Relaxed structures: R-3 ZnGeO3(0001) on F-43m CdS(111)A

3 cells of ZnGeO3(0001) on 4 of CdS(111)A, with [1-100] along [10-1]; the film is strained by −3.6% and −3.6% in the plane and +2.9% along its normal. The learned potential PET-MAD placed the film on the substrate, for up to three pairs of terminations. DFT then relaxed up to 6 Å on each side of the interface, with the rest of the substrate held and the rest of the film rigid, and the same atoms of each slab alone.

The strained slab of R-3 ZnGeO3(0001) alone (24 Ge, 72 O and 24 Zn atoms), relaxed in r2SCAN+rVV10:
120
Lattice="8.2902 0 0 -4.1451 7.1795 0 0 0 30.24" pbc="T T F"
Zn 2.707 0.02 6.557
Zn 6.852 2.412 6.557
Zn 2.708 4.806 6.557
O 0.142 1.533 6.93
O 5.298 1.487 6.929
O 2.68 1.829 6.929
O 1.154 3.881 6.93
O 4.287 3.926 6.929
O -1.464 4.221 6.93
O -2.992 6.274 6.929
O 0.142 6.319 6.929
O 2.681 6.615 6.931
Ge 8.233 0.021 7.929
Ge 4.088 2.414 7.929
Ge -0.057 4.807 7.929
Ge 5.471 0.021 8.08
Ge 1.326 2.414 8.08
Ge 5.471 4.807 8.079
O 6.894 0.676 9.093
O 1.18 0.855 9.095
O 4.192 0.926 9.093
O 2.748 3.069 9.094
O 5.326 3.248 9.094
O 0.047 3.319 9.093
O -1.397 5.462 9.093
O 1.181 5.641 9.094
O 4.193 5.713 9.093
Zn 2.708 0.022 10.013
Zn 6.854 2.415 10.013
Zn 2.709 4.808 10.013
Zn 8.235 0.025 10.782
Zn 4.09 2.418 10.782
Zn -0.055 4.811 10.782
O 2.597 1.489 11.677
O 5.641 1.589 11.675
O -0.114 1.781 11.676
O -1.548 3.882 11.677
O 1.496 3.983 11.675
O 4.031 4.175 11.676
O 2.597 6.275 11.677
O -2.649 6.376 11.675
O -0.115 6.568 11.676
Ge 5.471 0.025 12.62
Ge 1.326 2.418 12.62
Ge 5.471 4.811 12.62
Ge 2.708 0.024 12.893
Ge 6.853 2.417 12.893
Ge 2.707 4.811 12.893
O 4.148 0.66 13.836
O 6.682 0.853 13.837
O 1.437 0.954 13.836
O 0.003 3.054 13.836
O 2.537 3.246 13.837
O 5.582 3.347 13.836
O 4.148 5.447 13.836
O -1.608 5.639 13.837
O 1.437 5.74 13.836
Zn 8.234 0.025 14.715
Zn 4.089 2.418 14.715
Zn -0.056 4.811 14.715
Zn 5.471 0.024 15.526
Zn 1.326 2.417 15.526
Zn 5.471 4.81 15.526
O -0.167 1.489 16.403
O 2.878 1.589 16.402
O 5.412 1.781 16.403
O 3.978 3.882 16.403
O -1.267 3.983 16.402
O 1.267 4.175 16.403
O -0.167 6.275 16.403
O 2.878 6.376 16.402
O -2.878 6.568 16.403
Ge 2.708 0.025 17.347
Ge 6.853 2.418 17.347
Ge 2.708 4.811 17.347
Ge 8.234 0.024 17.62
Ge 4.089 2.417 17.62
Ge -0.056 4.811 17.62
O 1.384 0.66 18.562
O 3.918 0.853 18.564
O 6.964 0.954 18.563
O 5.529 3.054 18.562
O -0.227 3.246 18.564
O 2.818 3.347 18.563
O 1.384 5.447 18.562
O 3.918 5.639 18.564
O -1.327 5.74 18.563
Zn 5.471 0.025 19.457
Zn 1.326 2.418 19.457
Zn 5.471 4.811 19.457
Zn 2.708 0.024 20.228
Zn 6.853 2.418 20.228
Zn 2.708 4.811 20.228
O 5.367 1.513 21.146
O 0.09 1.585 21.145
O 2.665 1.764 21.146
O 1.222 3.907 21.146
O 4.235 3.978 21.145
O -1.48 4.157 21.146
O -2.923 6.3 21.146
O 0.09 6.371 21.145
O 2.665 6.55 21.146
Ge 8.234 0.025 22.16
Ge 4.089 2.418 22.16
Ge -0.056 4.812 22.16
Ge 5.471 0.025 22.31
Ge 1.325 2.418 22.31
Ge 5.471 4.811 22.31
O 6.877 0.61 23.31
O 1.127 0.907 23.311
O 4.259 0.951 23.309
O 2.732 3.003 23.31
O 0.114 3.344 23.309
O 5.272 3.3 23.311
O -1.413 5.397 23.31
O 1.127 5.694 23.311
O 4.259 5.737 23.309
Zn 2.707 0.027 23.683
Zn 6.852 2.42 23.683
Zn 2.707 4.813 23.683

The interface (28 Cd, 24 Ge, 72 O, 28 S and 24 Zn atoms), relaxed in r2SCAN+rVV10:
176
Lattice="8.2902 0 0 -4.1451 7.1795 0 0 0 56" pbc="T T F"
S 4.142 2.344 6.802
S -2.031 6.013 6.805
S 2.023 6.007 6.802
Cd 4.143 0.003 7.756
Cd 2.458 3.814 7.797
Cd 5.827 3.816 7.792
Cd 4.139 6.735 7.794
S -0.002 0.014 10.285
S 4.142 0 10.321
S -2.066 3.585 10.284
S 2.059 3.585 10.287
Cd 2.086 1.189 11.127
Cd 6.199 1.188 11.126
Cd -0.005 4.804 11.127
Cd 4.142 4.788 11.145
S 2.072 1.197 13.668
S 6.218 1.197 13.668
S 0 4.786 13.668
S 4.145 4.786 13.668
Cd 0 2.393 14.514
Cd 4.145 2.393 14.514
Cd -2.073 5.983 14.514
Cd 2.072 5.983 14.514
S 0 2.393 17.053
S 4.145 2.393 17.053
S -2.073 5.983 17.053
S 2.072 5.983 17.053
Cd 0 0 17.899
Cd 4.145 0 17.899
Cd -2.073 3.59 17.899
Cd 2.072 3.59 17.899
S 0 0 20.437
S 4.145 0 20.437
S -2.073 3.59 20.437
S 2.072 3.59 20.437
Cd 2.072 1.197 21.283
Cd 6.218 1.197 21.283
Cd 0 4.786 21.283
Cd 4.145 4.786 21.283
S 2.072 1.197 23.822
S 6.218 1.197 23.822
S 0 4.786 23.822
S 4.145 4.786 23.822
Cd 0.007 2.389 24.577
Cd 4.141 2.388 24.588
Cd -2.07 5.989 24.585
Cd 2.073 5.981 24.91
S -0.009 2.389 27.076
S 4.115 2.392 27.093
S -2.096 5.989 27.087
Cd 6.202 3.586 27.329
S 2.045 5.984 27.651
Cd 0.117 0.083 28.254
Cd 3.973 0.084 28.268
Cd 2.047 3.424 28.271
S 2.038 1.196 29.552
Zn 1.968 1.196 31.805
Zn 6.111 3.589 32.124
Zn 1.965 5.983 32.127
O 6.134 1.773 32.41
O 1.99 4.164 32.405
O -0.619 4.518 32.41
O 4.527 4.476 32.412
O 0.379 6.873 32.405
O 3.531 6.911 32.403
O 0.418 2.06 32.465
O 3.487 2.107 32.477
O -2.152 6.603 32.472
Ge 4.722 1.197 33.434
Ge 0.588 3.581 33.43
Ge 4.735 5.989 33.432
Ge 7.505 1.197 33.572
Ge 3.344 3.58 33.579
Ge -0.803 5.992 33.576
O 0.459 0.277 34.615
O 3.518 0.351 34.618
O 6.077 0.536 34.568
O 4.633 2.687 34.596
O -0.658 2.758 34.589
O 1.921 2.961 34.617
O 0.483 5.084 34.569
O 3.485 5.148 34.571
O -2.22 5.321 34.593
Zn 1.966 1.195 35.475
Zn 6.113 3.589 35.517
Zn 1.965 5.983 35.51
Zn 4.724 1.196 36.297
Zn 0.587 3.585 36.296
Zn 4.731 5.986 36.297
O 0.642 1.832 37.177
O 3.178 2.023 37.177
O 6.222 2.126 37.176
O 4.787 4.225 37.177
O -0.967 4.417 37.177
O 2.077 4.519 37.176
O 0.642 6.618 37.177
O 3.178 6.81 37.177
O -2.068 6.912 37.176
Ge 7.492 1.196 38.121
Ge 3.347 3.589 38.121
Ge -0.798 5.982 38.121
Ge 1.966 1.196 38.394
Ge 6.111 3.589 38.394
Ge 1.966 5.982 38.394
O 3.235 0.266 39.338
O 6.28 0.368 39.336
O 0.525 0.56 39.337
O -0.91 2.659 39.338
O 2.135 2.761 39.336
O 4.67 2.953 39.337
O 3.235 5.052 39.338
O -2.01 5.154 39.336
O 0.525 5.346 39.337
Zn 4.729 1.196 40.216
Zn 0.584 3.589 40.216
Zn 4.729 5.982 40.216
Zn 7.493 1.196 41.027
Zn 3.348 3.589 41.027
Zn -0.797 5.982 41.027
O 3.405 1.832 41.904
O 5.941 2.023 41.904
O 0.695 2.126 41.903
O -0.74 4.225 41.904
O 1.796 4.417 41.904
O 4.84 4.519 41.903
O 3.405 6.618 41.904
O -2.349 6.81 41.904
O 0.695 6.912 41.903
Ge 1.966 1.196 42.848
Ge 6.111 3.589 42.848
Ge 1.965 5.982 42.848
Ge 4.729 1.196 43.121
Ge 0.584 3.589 43.121
Ge 4.729 5.982 43.121
O 5.999 0.266 44.065
O 0.753 0.368 44.063
O 3.288 0.56 44.064
O 1.854 2.659 44.065
O 4.898 2.761 44.063
O -0.857 2.953 44.064
O -2.292 5.052 44.065
O 0.753 5.154 44.063
O 3.288 5.346 44.064
Zn 7.492 1.196 44.958
Zn 3.347 3.589 44.958
Zn -0.798 5.982 44.958
Zn 1.966 1.196 45.729
Zn 6.111 3.589 45.729
Zn 1.966 5.982 45.729
O 6.151 1.85 46.647
O 0.438 2.029 46.647
O 3.45 2.102 46.646
O 2.006 4.244 46.647
O 4.583 4.422 46.647
O -0.695 4.495 46.646
O -2.139 6.637 46.647
O 0.438 6.815 46.647
O 3.45 6.889 46.646
Ge 4.728 1.196 47.661
Ge 0.583 3.589 47.661
Ge 4.728 5.982 47.661
Ge 7.492 1.196 47.811
Ge 3.347 3.589 47.811
Ge -0.798 5.982 47.811
O 0.411 0.269 48.812
O 3.543 0.313 48.811
O 6.084 0.61 48.81
O -0.602 2.707 48.811
O 4.556 2.662 48.812
O 1.939 3.003 48.81
O 0.411 5.055 48.812
O 3.543 5.1 48.811
O -2.206 5.396 48.81
Zn 1.963 1.197 49.184
Zn 6.108 3.59 49.184
Zn 1.963 5.983 49.184
